Relaxed structures from a DFT study of Cl on O's site in amorphous In-Ga-Zn oxide (In:Ga:Zn = 4:1:1)

They can include metastable forms and reference structures, such as a clean host or a free molecule. Learned potentials proposed many of the starting structures, and made any amorphous part.

A periodic cell (Ga12In48O102Zn12), relaxed in r2SCAN:
174
Lattice="13.0452 0 0 0 13.0452 0 0 0 13.0452" pbc="T T T"
O 9.874 5.51 0.345
O 3.231 8.44 0.268
Ga 2.475 12.75 0.295
O 9.595 2.526 0.356
In 12.594 11.554 0.424
O 5.377 6.016 0.489
O 0.819 9.764 0.505
O 7.023 3.509 0.639
O 0.325 6.922 0.643
O 7.641 8.035 0.587
O 12.351 4.358 0.654
In 6.521 12.16 0.742
O 6.023 9.971 0.832
O 8.476 11.217 0.792
O 2.597 1.467 0.884
O 10.905 8.268 0.991
Zn 10.633 1.072 1.288
In 4.062 10.16 1.348
O 12.618 1.711 1.506
In 4.363 4.403 1.481
O 2.284 4.494 1.497
In 8.792 4.192 1.608
In 11.502 6.276 1.573
O 7.476 0.811 1.748
O 4.619 12.205 1.763
Zn 6.524 6.859 1.884
In 1.626 8.088 1.869
O 1.602 12.22 1.913
In 7.907 9.656 2.048
Ga 12.372 3.428 2.286
O 11.928 11.225 2.379
Ga 6.487 2.115 2.616
O 4.789 2.737 2.635
In 1.466 1.142 2.671
O 10.597 3.713 2.694
O 7.985 5.787 2.758
In 11.325 9.194 2.882
O 2.961 9.512 2.928
Zn 1.01 10.772 2.971
O 10.1 0.782 3.142
O 12.87 5.308 3.09
Ga 1.655 4.886 3.219
O 5.334 5.514 3.223
O 2.404 6.642 3.192
O 6.883 8.256 3.32
O 0.313 8.941 3.346
O 6.975 11.258 3.328
O 7.772 3.284 3.364
O 10.797 7.037 3.449
O 0.745 3 3.498
O 9.333 9.359 3.582
In 4.658 12.648 3.726
In 8.207 12.944 3.745
O 6.198 0.911 4.134
In 8.769 7.216 4.121
In 11.395 12.372 4.078
Ga 6.829 4.802 4.158
O 0.167 0.341 4.316
O 3.081 0.928 4.274
In 9.723 2.83 4.332
In 3.934 6.323 4.545
Zn 4.018 2.812 4.56
O 2.822 4.383 4.609
In 6.177 9.692 4.654
Ga 3.103 9.586 4.795
In 11.962 5.992 4.869
O 11.555 10.386 4.908
O 1.697 11.02 4.923
O 4.454 10.959 4.95
Zn 12.885 2.21 5.024
O 4.605 8.282 5.183
O 9.566 12.148 5.244
O 10.342 4.75 5.335
O 8.458 1.485 5.384
O 5.878 3.557 5.355
O 7.418 6.038 5.429
O 11.139 2.165 5.731
In 0.257 9.576 5.65
In 9.6 10.063 5.673
In 1.755 13.02 5.704
O 2.087 8.439 5.874
O 12.298 7.738 6.054
O 9.399 7.888 6.068
In 6.562 1.591 6.171
O 0.475 5.311 6.23
O 7.518 10.124 6.153
O 1.024 1.907 6.537
O 3.987 5.812 6.677
O 5.961 12.637 6.655
O 3.706 2.883 6.841
In 2.025 4.102 6.775
In 9.822 0.726 6.86
Zn 4.318 11.684 6.925
Zn 0.878 7.066 7.036
In 10.784 3.862 7.151
O 11.805 13.026 7.242
In 5.331 4.283 7.288
In 8.121 6.669 7.312
In 4.024 7.834 7.27
Ga 7.25 11.496 7.322
O 2.854 12.804 7.455
In 10.918 8.009 7.638
O 3.981 9.928 7.656
O 10.363 10.034 7.747
O 0.266 10.265 7.688
Ga 12.853 1.349 7.944
O 9.374 2.536 7.935
O 6.477 2.594 8.006
O 8.444 12.702 7.993
O 9.772 5.46 8.115
Zn 3.069 1.575 8.214
O 12.234 3.046 8.356
O 5.861 7.771 8.429
O 6.907 5.29 8.454
O 2.198 7.729 8.451
O 12.363 6.901 8.669
In 2.098 9.938 8.682
In 11.715 11.36 8.663
O 9.048 7.896 8.86
O 7.133 10.473 8.95
O 1.874 4.607 9.008
O 1.273 1.531 9.168
In 8.351 3.799 9.205
Zn 5.398 9.494 9.374
Ga 8.791 9.584 9.522
Ga 5.826 1.94 9.642
O 4.129 2.581 9.578
O 5.867 0.121 9.665
In 10.918 5.939 9.9
In 1.122 6.569 9.911
Ga 6.352 6.671 9.865
O 12.163 12.98 9.868
In 7.807 12.379 10.041
In 0.31 3.357 10.075
O 9.658 11.165 10.068
O 3.833 10.197 10.291
O 1.255 10.969 10.261
In 1.208 12.978 10.479
O 9.882 4.256 10.564
O 4.977 5.608 10.575
O 7.023 2.942 10.727
In 3.317 4.147 10.673
O 12.73 5.216 10.938
O 0.874 8.307 10.996
O 7.63 6.068 11.125
O 5.743 8.237 11.146
In 4.662 12.04 11.071
Zn 10.936 0.678 11.213
O 8.89 0.563 11.296
O 10.805 7.416 11.302
O 3.168 0.41 11.421
O 8.486 9.222 11.407
O 12.086 2.269 11.492
O 2.515 5.985 11.54
O 6.557 11.229 11.636
O 1.612 3.285 11.767
In 2.133 9.748 11.81
In 6.334 4.621 12.027
O 11.634 10.358 12.022
In 4.236 7.079 12.114
Ga 6.793 9.355 12.239
In 9.737 11.073 12.213
In 10.87 3.796 12.287
In 9.046 7.24 12.334
In 12.326 8.446 12.387
O 5.842 0.737 12.538
O 4.45 3.622 12.474
O 0.765 12.965 12.508
In 7.748 1.763 12.589
Zn 4.135 1.74 12.661
Zn 0.575 1.923 12.841
O 3.341 11.224 12.751
In 1.103 5.106 12.863
O 10.899 12.782 12.973
